Relaxed surfaces of MoNaGe30Te8Se24 (R3m)

Miller indices refer to the conventional cell with roughly a = 15.9 Å, c = 21.2 Å. A slab's termination, or an adsorbate's site, needn't be the most stable one. Unless it was free, the lattice is the bulk crystal's, which may come from another functional.

A (10-11) slab (30 Ge, 1 Mo, 1 Na, 24 Se and 8 Te atoms, net moment 3 μB), relaxed in r2SCAN+rVV10 with the first 32 atoms held:
64
Lattice="11.5979 0 0 -0.6015 11.5823 0 0 0 23.7313" pbc="T T F"
Ge 5.078 3.246 10.244
Ge 2.232 6.308 10.227
Ge 8.018 6.343 10.244
Ge 4.813 9.027 10.227
Ge 2.424 0.501 10.33
Ge 8.242 0.541 10.263
Ge 10.884 3.324 10.263
Ge 10.622 9.135 10.33
Te 2.089 3.508 10.501
Te 7.892 3.518 10.491
Se 4.801 6.453 10.491
Te 1.802 9.3 10.487
Te 7.601 9.314 10.501
Se 5.05 0.628 10.575
Se 10.631 6.507 10.575
Se 10.832 0.727 10.703
Ge 5.212 0.51 13.145
Ge 10.757 6.351 13.145
Ge 7.98 3.435 13.285
Ge 2.189 3.474 13.317
Ge 4.893 6.366 13.262
Ge 7.64 9.216 13.317
Ge 1.823 9.28 13.275
Mo 10.81 0.748 13.371
Se 8.058 0.822 13.442
Se 10.593 3.492 13.442
Se 1.709 6.646 13.39
Se 4.448 9.531 13.39
Se 1.876 0.864 13.482
Se 4.775 3.707 13.478
Se 7.542 6.622 13.478
Se 10.231 9.664 13.482
Na 5.031 6.235 7.577
Ge 2.43 3.179 7.74
Se 4.946 3.298 7.726
Se 1.992 6.426 7.699
Se 7.959 6.472 7.726
Ge 2.133 8.986 7.708
Ge 7.948 8.991 7.74
Se 4.683 9.26 7.699
Se 2.165 0.582 7.79
Se 8.004 0.659 7.756
Ge 8.153 3.27 7.755
Se 10.753 3.555 7.756
Se 10.527 9.39 7.79
Ge 5.4 0.396 7.902
Ge 10.881 6.169 7.902
Ge 11.227 0.352 7.996
Se 4.87 0.869 15.863
Se 10.674 0.877 15.926
Se 10.381 6.674 15.863
Ge 2.336 0.713 15.995
Ge 8.093 0.676 15.991
Ge 4.924 3.416 15.989
Ge 10.741 3.465 15.991
Ge 2.013 6.528 15.953
Ge 7.841 6.488 15.989
Se 4.538 6.703 15.976
Ge 4.581 9.234 15.953
Ge 10.406 9.212 15.995
Te 7.686 3.714 16.167
Te 1.865 3.757 16.227
Te 1.549 9.54 16.211
Te 7.341 9.525 16.227

A (11-20) slab (60 Ge, 2 Mo, 2 Na, 48 Se and 16 Te atoms, net moment 6 μB), relaxed in r2SCAN+rVV10 with the first 80 atoms held:
128
Lattice="11.5979 0 0 1.203 16.7787 0 0 0 34.7571" pbc="T T F"
Ge 0.059 0.001 13.386
Na 5.879 0.105 13.386
Se 8.902 0.325 13.386
Se 2.961 0.405 13.386
Ge 6.183 4.073 13.386
Ge 0.375 4.222 13.386
Te 3.395 4.47 13.386
Te 9.194 4.45 13.386
Ge 6.386 8.305 13.386
Mo 0.788 8.634 13.386
Se 3.54 8.736 13.386
Se 9.722 8.794 13.386
Ge 0.981 12.532 13.386
Ge 6.795 12.567 13.386
Te 3.993 12.834 13.386
Te 9.801 12.852 13.386
Ge 2.978 2.141 15.248
Se 1.005 10.67 15.227
Ge 8.765 2.103 15.26
Se 6.548 6.619 15.329
Se 0.766 6.779 15.304
Ge 3.618 10.52 15.301
Ge 9.409 10.571 15.305
Se 6.823 10.85 15.349
Se 6.195 2.391 15.352
Se 0.366 2.487 15.375
Ge 9.173 6.358 15.419
Se 1.353 15.024 15.395
Ge 3.356 6.341 15.494
Ge 3.945 14.742 15.455
Ge 9.687 14.719 15.521
Se 7.148 14.908 15.553
Ge 11.837 4.146 17.345
Se 9.288 4.529 17.318
Ge 6.705 12.627 17.338
Ge 1.315 16.746 17.344
Te 3.104 0.265 17.376
Te 8.908 0.264 17.389
Ge 6.103 4.238 17.419
Se 3.454 4.572 17.399
Ge 6.52 8.287 17.373
Ge 0.714 8.356 17.413
Te 3.705 8.655 17.382
Te 9.509 8.653 17.368
Ge 12.439 12.536 17.412
Se 9.889 12.918 17.439
Se 4.056 12.962 17.358
Ge 7.122 16.676 17.384
Ge 9.085 6.33 19.236
Se 6.547 6.518 19.205
Ge 3.343 6.352 19.302
Ge 3.958 14.73 19.263
Ge 9.775 14.747 19.338
Se 6.222 2.461 19.408
Se 0.751 6.634 19.362
Se 6.797 10.78 19.405
Se 0.967 10.877 19.382
Se 7.15 15.008 19.428
Ge 3.016 2.131 19.457
Ge 8.807 2.182 19.453
Se 0.403 2.281 19.53
Ge 3.58 10.53 19.509
Ge 9.366 10.493 19.497
Se 1.367 15.168 19.453
Mo 0.186 0.244 21.371
Se 2.938 0.346 21.371
Se 9.121 0.404 21.371
Ge 0.38 4.143 21.371
Ge 6.193 4.178 21.371
Te 3.391 4.445 21.371
Te 9.2 4.463 21.371
Ge 0.661 8.39 21.371
Na 6.48 8.494 21.371
Se 9.504 8.715 21.371
Se 3.563 8.795 21.371
Ge 6.785 12.462 21.371
Ge 0.976 12.612 21.371
Te 9.796 12.839 21.371
Te 3.996 12.859 21.371
Ge 6.987 16.695 21.371
Ge 3.317 6.563 7.613
Se 6.553 6.649 7.613
Ge 9.102 6.571 7.593
Se 0.75 6.613 7.652
Te 3.684 8.784 9.194
Te 9.474 8.777 9.196
Se 3.64 4.79 9.407
Ge 6.193 4.802 9.385
Se 9.458 4.805 9.411
Ge 6.414 8.405 9.448
Ge 12.195 8.425 9.429
Ge 0.382 4.892 9.478
Ge 3.406 6.531 11.274
Ge 9.22 6.557 11.297
Se 6.53 6.581 11.359
Se 6.276 2.434 11.522
Se 0.75 6.768 11.469
Ge 8.746 2.215 11.641
Se 0.398 2.473 11.625
Se 0.992 10.581 11.649
Ge 3.531 10.564 11.596
Ge 9.3 10.619 11.587
Se 6.84 10.74 11.608
Ge 2.875 2.241 11.662
Se 0.39 2.192 23.108
Se 6.238 2.351 23.149
Ge 3.476 10.63 23.095
Ge 9.348 10.604 23.116
Se 1 10.863 23.133
Ge 2.93 2.174 23.162
Ge 8.698 2.23 23.17
Se 6.878 10.823 23.235
Se 1.352 15.158 23.288
Se 7.132 14.97 23.398
Ge 4.008 14.921 23.483
Ge 9.821 14.946 23.46
Ge 5.812 0.015 25.309
Ge 11.594 0.035 25.328
Se 10.06 13.194 25.346
Ge 0.983 13.281 25.279
Se 4.242 13.179 25.35
Ge 6.795 13.191 25.373
Te 3.082 0.395 25.563
Te 8.873 0.388 25.561
Se 1.352 15.002 27.105
Ge 3.919 14.952 27.144
Se 7.154 15.039 27.144
Ge 9.703 14.961 27.164

A (0001) slab (60 Ge, 2 Mo, 2 Na, 48 Se and 16 Te atoms, net moment 6 μB), relaxed in r2SCAN+rVV10 with the first 48 atoms held:
128
Lattice="15.9709 0 0 -7.9854 13.8312 0 0 0 28.9118" pbc="T T F"
Ge 7.985 0.039 12.296
Ge 4.027 6.896 12.296
Ge 11.944 6.896 12.296
Ge 3.998 0.157 12.363
Ge 11.973 0.157 12.363
Ge 2.135 3.384 12.363
Ge 5.953 3.437 12.438
Ge 10.018 3.437 12.438
Ge 13.836 3.384 12.363
Ge 0 7.01 12.378
Ge 7.985 6.958 12.438
Ge -1.915 10.326 12.378
Ge 1.915 10.326 12.378
Ge 6.123 10.29 12.363
Ge 9.848 10.29 12.363
Na 0 0 12.503
Te 0 9.221 14.445
Se 0 2.27 14.513
Te 4.003 2.311 14.467
Te 11.968 2.311 14.467
Te 7.985 9.209 14.467
Se -6.02 12.696 14.513
Se 6.02 12.696 14.513
Se -2.01 5.794 14.584
Se 2.01 5.794 14.584
Se -3.972 9.194 14.584
Se 3.972 9.194 14.584
Se -1.963 12.675 14.584
Se 1.963 12.675 14.584
Se 7.985 2.396 14.708
Se 6.067 5.718 14.708
Se 9.903 5.718 14.708
Ge 1.875 1.082 15.843
Ge 14.096 1.082 15.843
Ge 7.985 11.667 15.843
Ge 6.067 1.068 15.931
Ge 9.904 1.068 15.931
Ge 0 4.657 15.925
Ge 3.959 4.72 15.931
Ge 12.012 4.72 15.931
Ge -2.069 8.026 15.932
Ge 2.069 8.026 15.932
Ge 5.877 8.043 15.931
Ge 10.094 8.043 15.931
Ge -3.952 11.503 15.925
Ge 3.952 11.503 15.925
Ge 0 11.61 15.932
Mo 7.985 4.61 16.196
Te -3.948 6.942 7.134
Te 7.953 13.812 7.128
Se 6.125 3.536 7.421
Se 9.981 3.552 7.415
Se 8.067 6.867 7.415
Se 13.943 3.459 7.463
Se 9.967 10.346 7.463
Se 5.914 10.419 7.5
Se 3.994 13.743 7.5
Se 1.858 3.43 7.563
Se -4.086 13.725 7.563
Se 1.905 10.32 7.738
Se -0.028 7.003 7.761
Se -1.935 10.306 7.761
Ge 10.032 5.792 8.637
Ge -0.114 2.271 8.724
Ge 8.041 2.582 8.664
Ge -2.052 5.713 8.741
Ge 6.257 5.673 8.664
Ge -4.064 9.198 8.741
Ge -6.076 12.597 8.724
Ge 6.007 12.689 8.693
Ge 3.87 2.235 8.842
Ge 11.965 2.336 8.758
Ge 8.006 9.194 8.758
Ge 4.044 9.436 8.831
Ge 2.209 12.615 8.831
Ge 1.792 5.605 8.865
Ge -2.236 12.581 8.865
Mo -0.015 9.212 9.188
Te 7.952 4.591 10.804
Te 3.956 11.505 10.837
Te 0.064 4.628 10.899
Te -3.946 11.573 10.899
Se 2.194 1.267 11.001
Se -1.871 8.141 10.981
Se 1.831 8.161 10.997
Se -0.002 11.337 10.997
Se 6.024 1.213 11.118
Se 9.96 1.221 11.111
Se 13.794 1.251 11.063
Se 4.063 4.61 11.118
Se 11.921 4.604 11.076
Se 6.037 8.015 11.111
Se 9.947 8.021 11.076
Se 7.98 11.32 11.063
Se 9.792 3.576 17.843
Se 7.993 6.692 17.843
Se 3.911 0.151 17.928
Se 2.087 3.312 17.928
Se 6.162 3.557 17.903
Se 6.009 10.426 18.002
Se 4.048 13.821 18.002
Se 13.783 3.292 18.122
Se 9.743 10.291 18.122
Te 8.02 0.002 18.199
Te 4.012 6.944 18.199
Te 11.955 6.902 18.218
Se 2.249 10.519 18.186
Te 7.955 13.814 18.301
Se -0.07 6.317 18.486
Se -2.55 10.612 18.486
Na -0.164 9.126 18.779
Ge 3.871 2.235 19.193
Ge 9.779 5.646 19.342
Ge 8.032 2.515 19.358
Ge 6.194 5.698 19.358
Ge 5.777 12.556 19.434
Ge 12.121 2.008 19.533
Ge 4.127 9.403 19.476
Ge 7.8 9.493 19.533
Ge 2.222 12.704 19.476
Ge 1.738 5.022 19.731
Ge -1.98 5.327 19.722
Ge -4.362 9.453 19.722
Ge -2.767 12.825 19.731
Ge 14.669 1.757 19.973
Ge 8.856 11.825 19.973
Te 0.099 3.36 21.351
Te -5.027 12.237 21.351

A (01-12) slab (60 Ge, 2 Mo, 2 Na, 48 Se and 16 Te atoms, net moment 6 μB), relaxed in r2SCAN+rVV10 with the first 66 atoms held:
128
Lattice="11.5979 0 0 0 15.9709 0 0 0 31.8307" pbc="T T F"
Na 5.719 7.985 11.666
Mo 11.412 0 11.806
Te 2.69 3.982 11.826
Te 8.494 3.996 11.827
Te 2.69 11.989 11.826
Te 8.494 11.975 11.827
Se 8.66 0 11.908
Se 2.696 7.985 11.887
Se 2.477 0 11.966
Se 8.637 7.985 11.967
Ge 2.791 1.919 13.743
Ge 8.582 1.915 13.692
Ge 2.833 6.111 13.665
Ge 8.619 6.123 13.702
Ge 8.619 9.848 13.702
Ge 2.833 9.86 13.665
Ge 2.791 14.052 13.743
Ge 8.582 14.056 13.692
Se 11.195 1.841 13.842
Se 11.195 14.13 13.842
Se 5.376 1.963 14.022
Se 5.403 6.02 13.952
Se 11.232 5.996 14.049
Se 5.403 9.951 13.952
Se 11.232 9.975 14.049
Se 5.376 14.008 14.022
Ge 5.414 7.985 15.634
Ge 5.405 0 15.74
Ge 11.218 0 15.704
Ge 11.359 4.027 15.708
Ge 11.359 11.944 15.708
Ge 5.495 3.952 15.799
Ge 11.223 7.985 15.784
Ge 5.495 12.019 15.799
Te 2.398 0 16.024
Te 8.207 0 16.006
Te 2.404 7.985 16.011
Te 8.203 7.985 16.031
Se 8.144 3.972 16.134
Se 2.31 4.053 16.09
Se 2.31 11.918 16.09
Se 8.144 11.998 16.134
Ge 2.513 2.135 17.891
Ge 8.254 2.069 17.914
Ge 8.242 5.877 17.902
Ge 2.424 5.953 17.919
Ge 2.424 10.018 17.919
Ge 8.242 10.094 17.902
Ge 2.513 13.836 17.891
Ge 8.254 13.901 17.914
Se 5.051 2.167 18.08
Se 5.051 13.804 18.08
Se 10.847 2.01 18.196
Se 5.05 6.042 18.18
Se 5.05 9.929 18.18
Se 10.847 13.961 18.196
Se 10.832 6.067 18.34
Se 10.832 9.903 18.34
Ge 5.078 3.998 19.848
Ge 5.078 11.973 19.848
Ge 10.884 3.959 19.918
Ge 5.212 7.985 19.867
Ge 10.884 12.012 19.918
Ge 10.937 0 19.951
Na 5.118 0 20.055
Mo 10.81 7.985 20.195
Se 2.858 3.836 7.796
Se 2.858 12.134 7.796
Ge 6.089 3.837 8.013
Se 8.667 3.947 8.002
Se 8.667 12.024 8.002
Ge 6.089 12.134 8.013
Ge 3.035 5.598 9.439
Ge 3.035 10.372 9.439
Ge 2.993 2.191 9.57
Ge 2.993 13.779 9.57
Ge 8.91 2.095 9.719
Se 5.629 5.721 9.669
Ge 8.912 5.844 9.677
Ge 8.912 10.126 9.677
Se 5.629 10.25 9.669
Ge 8.91 13.876 9.719
Se 5.612 1.993 9.88
Se 11.411 5.939 9.867
Se 11.411 10.032 9.867
Se 5.612 13.978 9.88
Se 11.409 1.924 10.009
Se 11.409 14.047 10.009
Ge 11.482 4 11.543
Ge 11.482 11.971 11.543
Ge 5.679 3.977 11.559
Ge 11.514 7.985 11.608
Ge 5.679 11.994 11.559
Ge 5.711 0 11.826
Te 7.868 3.972 20.141
Te 7.868 11.998 20.141
Te 2.028 3.958 20.211
Te 2.028 12.013 20.211
Se 1.876 7.985 20.304
Se 8.048 7.985 20.313
Se 8.249 0 20.452
Se 2.321 0 20.713
Se 10.655 6.178 22.082
Se 10.655 9.793 22.082
Se 10.97 1.883 22.249
Se 4.87 6.087 22.184
Ge 8.019 6.181 22.182
Ge 2.365 6.257 22.25
Ge 2.365 9.714 22.25
Ge 8.019 9.79 22.182
Se 4.87 9.884 22.184
Se 10.97 14.088 22.249
Ge 8.266 1.802 22.289
Ge 8.266 14.169 22.289
Ge 2.853 1.636 22.512
Se 5.251 1.955 22.458
Se 5.251 14.016 22.458
Ge 2.853 14.335 22.512
Ge 1.26 3.568 22.816
Ge 1.26 12.403 22.816
Ge 5.037 7.985 23.798
Ge 10.795 7.985 23.836
Ge 11.154 0 23.951
Ge 5.481 0 24.062
Te 2.022 7.985 24.437
Te 7.835 7.985 24.402
Te 8.164 0 24.499
Te 2.351 0 24.602

A (01-12) slab (60 Ge, 2 Mo, 2 Na, 48 Se and 16 Te atoms, net moment 6.1 μB), relaxed in r2SCAN+rVV10 with the first 66 atoms held:
128
Lattice="11.5979 0 0 0 15.9709 0 0 0 31.8307" pbc="T T F"
Na 5.719 7.985 11.666
Mo 11.412 0 11.806
Te 2.69 3.982 11.826
Te 8.494 3.996 11.827
Te 2.69 11.989 11.826
Te 8.494 11.975 11.827
Se 8.66 0 11.908
Se 2.696 7.985 11.887
Se 2.477 0 11.966
Se 8.637 7.985 11.967
Ge 2.791 1.919 13.743
Ge 8.582 1.915 13.692
Ge 2.833 6.111 13.665
Ge 8.619 6.123 13.702
Ge 8.619 9.848 13.702
Ge 2.833 9.86 13.665
Ge 2.791 14.052 13.743
Ge 8.582 14.056 13.692
Se 11.195 1.841 13.842
Se 11.195 14.13 13.842
Se 5.376 1.963 14.022
Se 5.403 6.02 13.952
Se 11.232 5.996 14.049
Se 5.403 9.951 13.952
Se 11.232 9.975 14.049
Se 5.376 14.008 14.022
Ge 5.414 7.985 15.634
Ge 5.405 0 15.74
Ge 11.218 0 15.704
Ge 11.359 4.027 15.708
Ge 11.359 11.944 15.708
Ge 5.495 3.952 15.799
Ge 11.223 7.985 15.784
Ge 5.495 12.019 15.799
Te 2.398 0 16.024
Te 8.207 0 16.006
Te 2.404 7.985 16.011
Te 8.203 7.985 16.031
Se 8.144 3.972 16.134
Se 2.31 4.053 16.09
Se 2.31 11.918 16.09
Se 8.144 11.998 16.134
Ge 2.513 2.135 17.891
Ge 8.254 2.069 17.914
Ge 8.242 5.877 17.902
Ge 2.424 5.953 17.919
Ge 2.424 10.018 17.919
Ge 8.242 10.094 17.902
Ge 2.513 13.836 17.891
Ge 8.254 13.901 17.914
Se 5.051 2.167 18.08
Se 5.051 13.804 18.08
Se 10.847 2.01 18.196
Se 5.05 6.042 18.18
Se 5.05 9.929 18.18
Se 10.847 13.961 18.196
Se 10.832 6.067 18.34
Se 10.832 9.903 18.34
Ge 5.078 3.998 19.848
Ge 5.078 11.973 19.848
Ge 10.884 3.959 19.918
Ge 5.212 7.985 19.867
Ge 10.884 12.012 19.918
Ge 10.937 0 19.951
Na 5.118 0 20.055
Mo 10.81 7.985 20.195
Se 2.856 3.828 7.805
Se 2.856 12.143 7.805
Ge 6.081 3.842 8.02
Se 8.665 3.956 8.003
Se 8.665 12.014 8.003
Ge 6.081 12.129 8.02
Ge 3.03 5.603 9.438
Ge 3.03 10.368 9.438
Ge 2.983 2.179 9.573
Ge 2.983 13.792 9.573
Ge 8.906 2.101 9.704
Se 5.627 5.717 9.675
Ge 8.907 5.857 9.674
Ge 8.907 10.114 9.674
Se 5.627 10.254 9.675
Ge 8.906 13.87 9.704
Se 5.623 1.981 9.883
Se 11.409 5.941 9.861
Se 11.409 10.029 9.861
Se 5.623 13.99 9.883
Se 11.411 1.918 10.011
Se 11.411 14.052 10.011
Ge 11.481 4.005 11.543
Ge 11.481 11.966 11.543
Ge 5.679 3.97 11.573
Ge 11.514 7.985 11.605
Ge 5.679 12.001 11.573
Ge 5.792 0 11.788
Te 7.878 3.976 20.139
Te 7.878 11.995 20.139
Te 2.04 3.961 20.206
Te 2.04 12.01 20.206
Se 1.896 7.985 20.312
Se 8.071 7.985 20.319
Se 8.248 0 20.47
Se 2.311 0 20.728
Se 10.699 6.182 22.084
Se 10.699 9.788 22.084
Se 10.978 1.878 22.24
Se 4.908 6.092 22.17
Ge 8.076 6.187 22.198
Ge 8.076 9.784 22.198
Se 4.908 9.879 22.17
Se 10.978 14.093 22.24
Ge 8.295 1.812 22.296
Ge 2.417 6.258 22.258
Ge 2.417 9.713 22.258
Ge 8.295 14.159 22.296
Se 5.243 1.952 22.446
Se 5.243 14.019 22.446
Ge 2.854 1.642 22.519
Ge 2.854 14.329 22.519
Ge 1.266 3.591 22.804
Ge 1.266 12.379 22.804
Ge 5.095 7.985 23.81
Ge 10.865 7.985 23.863
Ge 11.154 0 23.954
Ge 5.48 0 24.06
Te 2.042 7.985 24.423
Te 7.844 7.985 24.387
Te 8.161 0 24.499
Te 2.355 0 24.608
